Relaxed surfaces of V32N3 (P2/m)

Miller indices refer to the conventional cell with roughly a = 8.6 Å, b = 3.0 Å, c = 17.3 Å, beta = 90.8°. A slab's termination, or an adsorbate's site, needn't be the most stable one. Unless it was free, the lattice is the bulk crystal's, which may come from another functional.

A (001) slab with O added as an adsorbate (6 N, 1 O and 64 V atoms), relaxed in r2SCAN with the first 52 atoms held:
71
Lattice="5.926 0 0 0 8.6262 0 0 0 29.9809" pbc="T T F"
V 0 0.854 6.197
V 2.963 0.854 6.197
V 1.481 3.071 6.204
V 4.444 3.071 6.204
V 0 5.305 6.243
V 2.963 5.305 6.243
V 1.481 7.398 6.249
V 4.444 7.398 6.249
V 0 3.091 8.083
V 2.963 3.091 8.083
V 1.481 0.893 8.156
V 4.444 0.893 8.156
V 1.481 5.27 8.192
V 4.444 5.27 8.192
V 0 7.377 8.251
V 2.963 7.377 8.251
V 1.481 2.953 10.076
V 4.444 2.953 10.076
V 0 0.928 10.304
V 2.963 0.928 10.304
V 0 5.286 10.421
V 2.963 5.286 10.421
V 1.481 7.515 10.351
V 4.444 7.515 10.351
N 1.481 4.313 11.42
N 4.444 4.313 11.42
V 1.481 1.072 12.422
V 4.444 1.072 12.422
V 0 3.337 12.399
V 2.963 3.337 12.399
V 0 7.633 12.518
V 2.963 7.633 12.518
V 1.481 5.677 12.763
V 4.444 5.677 12.763
V 0 1.356 14.4
V 2.963 1.356 14.4
V 1.481 3.323 14.662
V 4.444 3.323 14.662
V 0 5.407 14.765
V 2.963 5.407 14.765
V 1.481 7.658 14.784
V 4.444 7.658 14.784
N 0 0 15.764
N 2.963 0 15.764
V 1.481 0.968 16.743
V 4.444 0.968 16.743
V 0 3.22 16.763
V 2.963 3.22 16.763
V 1.481 5.303 16.866
V 4.444 5.303 16.866
V 0 7.27 17.127
V 2.963 7.27 17.127
V 1.481 2.996 18.765
V 4.445 2.996 18.765
V 0 0.972 18.967
V 2.963 0.983 18.966
V 0 5.29 19.146
V 1.48 7.512 19.09
V 4.446 7.512 19.09
V 2.963 5.274 19.152
N 1.48 4.336 20.229
N 4.446 4.336 20.229
V 0 3.085 20.855
V 2.963 3.136 20.909
V 2.963 7.618 21.005
V 1.472 1.064 21.072
V 4.454 1.064 21.072
V 0 7.749 21.145
V 1.511 5.682 21.534
V 4.415 5.682 21.534
O 0 6.242 22.461

A (001) slab with O added as an adsorbate (6 N, 1 O and 64 V atoms), relaxed in r2SCAN with the first 52 atoms held:
71
Lattice="5.926 0 0 0 8.6262 0 0 0 29.9809" pbc="T T F"
V 0 0.854 6.197
V 2.963 0.854 6.197
V 1.481 3.071 6.204
V 4.444 3.071 6.204
V 0 5.305 6.243
V 2.963 5.305 6.243
V 1.481 7.398 6.249
V 4.444 7.398 6.249
V 0 3.091 8.083
V 2.963 3.091 8.083
V 1.481 0.893 8.156
V 4.444 0.893 8.156
V 1.481 5.27 8.192
V 4.444 5.27 8.192
V 0 7.377 8.251
V 2.963 7.377 8.251
V 1.481 2.953 10.076
V 4.444 2.953 10.076
V 0 0.928 10.304
V 2.963 0.928 10.304
V 0 5.286 10.421
V 2.963 5.286 10.421
V 1.481 7.515 10.351
V 4.444 7.515 10.351
N 1.481 4.313 11.42
N 4.444 4.313 11.42
V 1.481 1.072 12.422
V 4.444 1.072 12.422
V 0 3.337 12.399
V 2.963 3.337 12.399
V 0 7.633 12.518
V 2.963 7.633 12.518
V 1.481 5.677 12.763
V 4.444 5.677 12.763
V 0 1.356 14.4
V 2.963 1.356 14.4
V 1.481 3.323 14.662
V 4.444 3.323 14.662
V 0 5.407 14.765
V 2.963 5.407 14.765
V 1.481 7.658 14.784
V 4.444 7.658 14.784
N 0 0 15.764
N 2.963 0 15.764
V 1.481 0.968 16.743
V 4.444 0.968 16.743
V 0 3.22 16.763
V 2.963 3.22 16.763
V 1.481 5.303 16.866
V 4.444 5.303 16.866
V 0 7.27 17.127
V 2.963 7.27 17.127
V 1.481 3.005 18.796
V 4.444 2.992 18.762
V 0.001 0.985 18.99
V 2.962 0.985 18.99
V 4.444 7.517 19.034
V 1.481 7.513 19.051
V 0.001 5.305 19.155
V 2.962 5.305 19.155
N 4.444 4.325 20.191
N 1.481 4.374 20.243
V 0.022 3.175 20.924
V 2.941 3.175 20.924
V 4.444 1.072 21.052
V 2.999 7.616 21.098
V 5.89 7.616 21.098
V 1.481 1.029 21.161
V 4.444 5.666 21.473
V 1.481 5.759 21.533
O 1.481 7.735 22.218

A (001) slab with O added as an adsorbate (6 N, 1 O and 64 V atoms), relaxed in HSE06+D4 with the first 52 atoms held:
71
Lattice="5.926 0 0 0 8.6262 0 0 0 29.9809" pbc="T T F"
V 0 0.854 6.197
V 2.963 0.854 6.197
V 1.481 3.071 6.204
V 4.444 3.071 6.204
V 0 5.305 6.243
V 2.963 5.305 6.243
V 1.481 7.398 6.249
V 4.444 7.398 6.249
V 0 3.091 8.083
V 2.963 3.091 8.083
V 1.481 0.893 8.156
V 4.444 0.893 8.156
V 1.481 5.27 8.192
V 4.444 5.27 8.192
V 0 7.377 8.251
V 2.963 7.377 8.251
V 1.481 2.953 10.076
V 4.444 2.953 10.076
V 0 0.928 10.304
V 2.963 0.928 10.304
V 0 5.286 10.421
V 2.963 5.286 10.421
V 1.481 7.515 10.351
V 4.444 7.515 10.351
N 1.481 4.313 11.42
N 4.444 4.313 11.42
V 1.481 1.072 12.422
V 4.444 1.072 12.422
V 0 3.337 12.399
V 2.963 3.337 12.399
V 0 7.633 12.518
V 2.963 7.633 12.518
V 1.481 5.677 12.763
V 4.444 5.677 12.763
V 0 1.356 14.4
V 2.963 1.356 14.4
V 1.481 3.323 14.662
V 4.444 3.323 14.662
V 0 5.407 14.765
V 2.963 5.407 14.765
V 1.481 7.658 14.784
V 4.444 7.658 14.784
N 0 0 15.764
N 2.963 0 15.764
V 1.481 0.968 16.743
V 4.444 0.968 16.743
V 0 3.22 16.763
V 2.963 3.22 16.763
V 1.481 5.303 16.866
V 4.444 5.303 16.866
V 0 7.27 17.127
V 2.963 7.27 17.127
V 1.482 2.998 18.713
V 4.444 2.998 18.713
V 0 0.985 18.915
V 2.963 0.977 18.923
V 1.473 7.499 19.029
V 4.453 7.499 19.029
V 0 5.281 19.091
V 2.963 5.264 19.113
N 1.491 4.333 20.154
N 4.435 4.333 20.154
V 0 3.106 20.754
V 2.963 3.099 20.792
V 2.963 7.547 20.861
V 1.47 1.083 20.986
V 4.456 1.083 20.986
V 0 7.792 21.018
V 1.474 5.675 21.438
V 4.452 5.675 21.438
O 0 6.326 22.339

A (001) slab (3 N and 32 V atoms), relaxed in RPBE with the first 18 atoms held:
35
Lattice="2.9986 0 0 0 8.733 0 0 0 30.1715" pbc="T T F"
V 1.499 5.758 5.963
V 1.499 1.033 6.404
V 0 7.688 6.398
V 0 3.196 6.587
N 1.499 4.385 7.278
V 0 5.362 8.34
V 1.499 7.592 8.426
V 0 0.979 8.514
V 1.499 3.035 8.745
V 0 7.364 10.404
V 1.499 5.364 10.663
V 1.499 0.977 10.791
V 0 3.254 10.774
N 0 0 11.782
V 0 5.479 12.789
V 1.499 7.756 12.772
V 1.499 3.369 12.901
V 0 1.369 13.159
V 1.499 5.746 14.814
V 0 7.729 15.069
V 1.499 1.088 15.175
V 0 3.383 15.178
N 1.499 4.366 16.169
V 0 5.337 17.184
V 0 0.94 17.312
V 1.499 7.595 17.256
V 1.499 2.994 17.524
V 1.499 5.329 19.444
V 0 7.465 19.388
V 1.499 0.906 19.481
V 0 3.126 19.549
V 0 5.358 21.421
V 1.499 7.483 21.413
V 0 0.872 21.466
V 1.499 3.112 21.467

A (001) slab with CO added as an adsorbate (1 C, 9 N, 1 O and 96 V atoms), relaxed in RPBE with the first 51 atoms held:
107
Lattice="8.9957 0 0 -2.9986 8.733 0 0 0 30.1715" pbc="T T F"
V 0 0.875 6.199
V 2.999 0.875 6.199
V 5.997 0.875 6.199
V 1.499 3.116 6.198
V 4.498 3.116 6.198
V 7.496 3.116 6.198
V 0 5.361 6.245
V 2.999 5.361 6.245
V 5.997 5.361 6.245
V -1.499 7.486 6.252
V 1.499 7.486 6.252
V 4.498 7.486 6.252
V 0 3.129 8.116
V 2.999 3.129 8.116
V 5.997 3.129 8.116
V 1.499 0.909 8.184
V 4.498 0.909 8.184
V 7.496 0.909 8.184
V -1.499 5.332 8.224
V 1.499 5.332 8.224
V 4.498 5.332 8.224
V 0 7.468 8.278
V 2.999 7.468 8.278
V 5.997 7.468 8.278
V 1.499 2.993 10.138
V 4.498 2.993 10.138
V 7.496 2.993 10.138
V 0 0.94 10.357
V 2.999 0.94 10.357
V 5.997 0.94 10.357
V -1.499 7.604 10.411
V 1.499 7.604 10.411
V 4.498 7.604 10.411
V 0 5.347 10.486
V 2.999 5.347 10.486
V 5.997 5.347 10.486
N -1.499 4.367 11.495
N 1.499 4.367 11.495
N 4.498 4.367 11.495
V 1.499 1.091 12.503
V 4.498 1.091 12.503
V 7.496 1.091 12.503
V 0 3.381 12.483
V 2.999 3.381 12.483
V 5.997 3.381 12.483
V 0 7.732 12.604
V 2.999 7.732 12.604
V 5.997 7.732 12.604
V -1.499 5.745 12.851
V 1.499 5.745 12.851
V 4.498 5.745 12.851
V 0 1.375 14.514
V 2.997 1.374 14.512
V 5.997 1.374 14.512
V 1.499 3.376 14.774
V 4.498 3.375 14.771
V 7.496 3.376 14.773
V 0 5.477 14.882
V 3 5.477 14.879
V 5.997 5.479 14.882
V 1.499 7.749 14.897
V 4.499 7.75 14.898
V -1.5 7.75 14.898
N 0 0.003 15.882
N 2.997 0.002 15.881
N 5.999 0.003 15.881
V 1.496 0.984 16.882
V 4.498 0.981 16.867
V 7.5 0.982 16.882
V -0.001 3.263 16.919
V 2.997 3.266 16.91
V 6.001 3.262 16.91
V -1.502 5.357 17.03
V 1.501 5.354 17.024
V 4.5 5.358 17.025
V -0.005 7.36 17.255
V 3.004 7.363 17.256
V 5.997 7.367 17.261
V 4.499 3.029 18.923
V 1.499 3.026 18.95
V 7.497 3.029 18.952
V 3.005 0.977 19.143
V 5.991 0.979 19.141
V 0.001 0.989 19.161
V 1.5 7.584 19.229
V 3.001 5.369 19.335
V -1.51 7.595 19.261
V 4.507 7.597 19.265
V -0.001 5.367 19.352
V 5.997 5.389 19.356
N 1.514 4.405 20.385
N 4.501 4.369 20.383
N 7.481 4.397 20.389
V 3.001 3.223 21.087
V 5.99 3.215 21.089
V 4.498 1.03 21.235
V 0.006 3.334 21.21
V 0.014 7.624 21.241
V 2.985 7.634 21.247
V 1.544 1.069 21.273
V 7.45 1.07 21.27
V 5.998 7.715 21.385
V 4.506 5.745 21.692
V -1.509 5.765 21.719
V 1.509 5.762 21.741
C -0.003 1.92 22.439
O -0.005 0.618 22.744

A (001) slab with CO added as an adsorbate (1 C, 9 N, 1 O and 96 V atoms), relaxed in RPBE with the first 54 atoms held:
107
Lattice="8.9957 0 0 -2.9986 8.733 0 0 0 30.1715" pbc="T T F"
V -1.499 5.758 5.963
V 1.499 5.758 5.963
V 4.498 5.758 5.963
V 1.499 1.033 6.404
V 4.498 1.033 6.404
V 7.496 1.033 6.404
V 0 7.688 6.398
V 2.999 7.688 6.398
V 5.997 7.688 6.398
V 0 3.196 6.587
V 2.999 3.196 6.587
V 5.997 3.196 6.587
N -1.499 4.385 7.278
N 1.499 4.385 7.278
N 4.498 4.385 7.278
V 0 5.362 8.34
V 2.999 5.362 8.34
V 5.997 5.362 8.34
V -1.499 7.592 8.426
V 1.499 7.592 8.426
V 4.498 7.592 8.426
V 0 0.979 8.514
V 2.999 0.979 8.514
V 5.997 0.979 8.514
V 1.499 3.035 8.745
V 4.498 3.035 8.745
V 7.496 3.035 8.745
V 0 7.364 10.404
V 2.999 7.364 10.404
V 5.997 7.364 10.404
V -1.499 5.364 10.663
V 1.499 5.364 10.663
V 4.498 5.364 10.663
V 1.499 0.977 10.791
V 4.498 0.977 10.791
V 7.496 0.977 10.791
V 0 3.254 10.774
V 2.999 3.254 10.774
V 5.997 3.254 10.774
N 0 0 11.782
N 2.999 0 11.782
N 5.997 0 11.782
V 0 5.479 12.789
V 2.999 5.479 12.789
V 5.997 5.479 12.789
V -1.499 7.756 12.772
V 1.499 7.756 12.772
V 4.498 7.756 12.772
V 1.499 3.369 12.901
V 4.498 3.369 12.901
V 7.496 3.369 12.901
V 0 1.369 13.159
V 2.999 1.369 13.159
V 5.997 1.369 13.159
V -1.5 5.749 14.815
V 1.5 5.747 14.818
V 4.497 5.748 14.818
V 0.001 7.728 15.069
V 2.998 7.729 15.07
V 5.997 7.731 15.069
V 1.5 1.087 15.176
V 4.498 1.085 15.177
V 7.497 1.09 15.177
V 0.001 3.382 15.177
V 3 3.382 15.177
V 5.997 3.385 15.176
N -1.498 4.366 16.165
N 1.501 4.365 16.169
N 4.497 4.364 16.17
V 0.003 5.335 17.184
V 2.999 5.338 17.185
V 5.997 5.341 17.18
V 0 0.941 17.31
V 3.004 0.938 17.324
V 5.995 0.938 17.324
V -1.494 7.587 17.258
V 1.503 7.59 17.281
V 4.492 7.59 17.257
V 1.508 2.996 17.523
V 4.499 2.996 17.531
V 7.489 3.001 17.527
V -1.508 5.333 19.424
V 4.501 5.319 19.447
V 3.008 7.45 19.417
V -0.004 7.454 19.403
V 5.996 7.459 19.38
V 1.495 0.897 19.452
V 4.5 0.902 19.475
V 7.507 0.899 19.458
V 0.004 3.141 19.533
V 1.504 5.328 19.468
V 2.999 3.135 19.566
V 5.996 3.137 19.561
V 0.015 0.857 21.414
V -0.04 5.291 21.437
V 5.988 5.392 21.439
V -1.48 7.463 21.401
V 4.484 7.462 21.408
V 2.972 0.886 21.5
V 6.014 0.893 21.494
V 4.513 3.143 21.545
V 1.462 3.202 21.462
V 7.521 3.209 21.456
V 3.041 5.303 21.456
V 1.494 7.414 21.587
C 4.497 0.211 22.728
O 4.499 1.545 22.922

A (001) slab with CO added as an adsorbate (1 C, 9 N, 1 O and 96 V atoms), relaxed in RPBE with the first 51 atoms held:
107
Lattice="8.9957 0 0 -2.9986 8.733 0 0 0 30.1715" pbc="T T F"
V 0 0.875 6.199
V 2.999 0.875 6.199
V 5.997 0.875 6.199
V 1.499 3.116 6.198
V 4.498 3.116 6.198
V 7.496 3.116 6.198
V 0 5.361 6.245
V 2.999 5.361 6.245
V 5.997 5.361 6.245
V -1.499 7.486 6.252
V 1.499 7.486 6.252
V 4.498 7.486 6.252
V 0 3.129 8.116
V 2.999 3.129 8.116
V 5.997 3.129 8.116
V 1.499 0.909 8.184
V 4.498 0.909 8.184
V 7.496 0.909 8.184
V -1.499 5.332 8.224
V 1.499 5.332 8.224
V 4.498 5.332 8.224
V 0 7.468 8.278
V 2.999 7.468 8.278
V 5.997 7.468 8.278
V 1.499 2.993 10.138
V 4.498 2.993 10.138
V 7.496 2.993 10.138
V 0 0.94 10.357
V 2.999 0.94 10.357
V 5.997 0.94 10.357
V -1.499 7.604 10.411
V 1.499 7.604 10.411
V 4.498 7.604 10.411
V 0 5.347 10.486
V 2.999 5.347 10.486
V 5.997 5.347 10.486
N -1.499 4.367 11.495
N 1.499 4.367 11.495
N 4.498 4.367 11.495
V 1.499 1.091 12.503
V 4.498 1.091 12.503
V 7.496 1.091 12.503
V 0 3.381 12.483
V 2.999 3.381 12.483
V 5.997 3.381 12.483
V 0 7.732 12.604
V 2.999 7.732 12.604
V 5.997 7.732 12.604
V -1.499 5.745 12.851
V 1.499 5.745 12.851
V 4.498 5.745 12.851
V 0.001 1.379 14.512
V 2.999 1.377 14.512
V 5.996 1.375 14.509
V 1.501 3.375 14.774
V 4.499 3.374 14.773
V 7.496 3.376 14.777
V 0 5.473 14.883
V 2.998 5.472 14.882
V 5.998 5.473 14.884
V 1.497 7.748 14.896
V 4.5 7.749 14.895
V -1.497 7.751 14.897
N 0.002 0.008 15.877
N 2.999 0.004 15.881
N 5.997 0.003 15.876
V 1.502 0.978 16.885
V 4.498 0.981 16.877
V 7.496 0.981 16.871
V -0.001 3.257 16.923
V 3.002 3.254 16.92
V 5.998 3.255 16.918
V -1.502 5.348 17.038
V 1.501 5.344 17.028
V 4.504 5.341 17.037
V 3.001 7.353 17.242
V 6 7.366 17.248
V -0.001 7.363 17.259
V 1.503 3.009 18.946
V 4.499 3.029 18.95
V 7.498 3.023 18.946
V 5.988 0.988 19.145
V -0.002 0.987 19.167
V 2.997 0.979 19.184
V -1.503 7.598 19.207
V 1.506 7.584 19.212
V 4.48 7.595 19.197
V 0.007 5.342 19.347
V 3.002 5.352 19.345
V 6.006 5.363 19.377
N -1.492 4.375 20.426
N 1.505 4.361 20.387
N 4.505 4.387 20.423
V 0.011 3.212 21.122
V 3.005 3.221 21.123
V 5.993 3.166 21.091
V 2.981 7.668 21.219
V 5.91 7.704 21.187
V 4.48 1.046 21.282
V 7.471 1.043 21.265
V 0.03 7.63 21.277
V 1.493 0.975 21.405
V 1.528 5.711 21.717
V 4.475 5.759 21.743
V -1.442 5.731 21.785
C -1.528 7.748 22.506
O 6.557 6.874 23.077
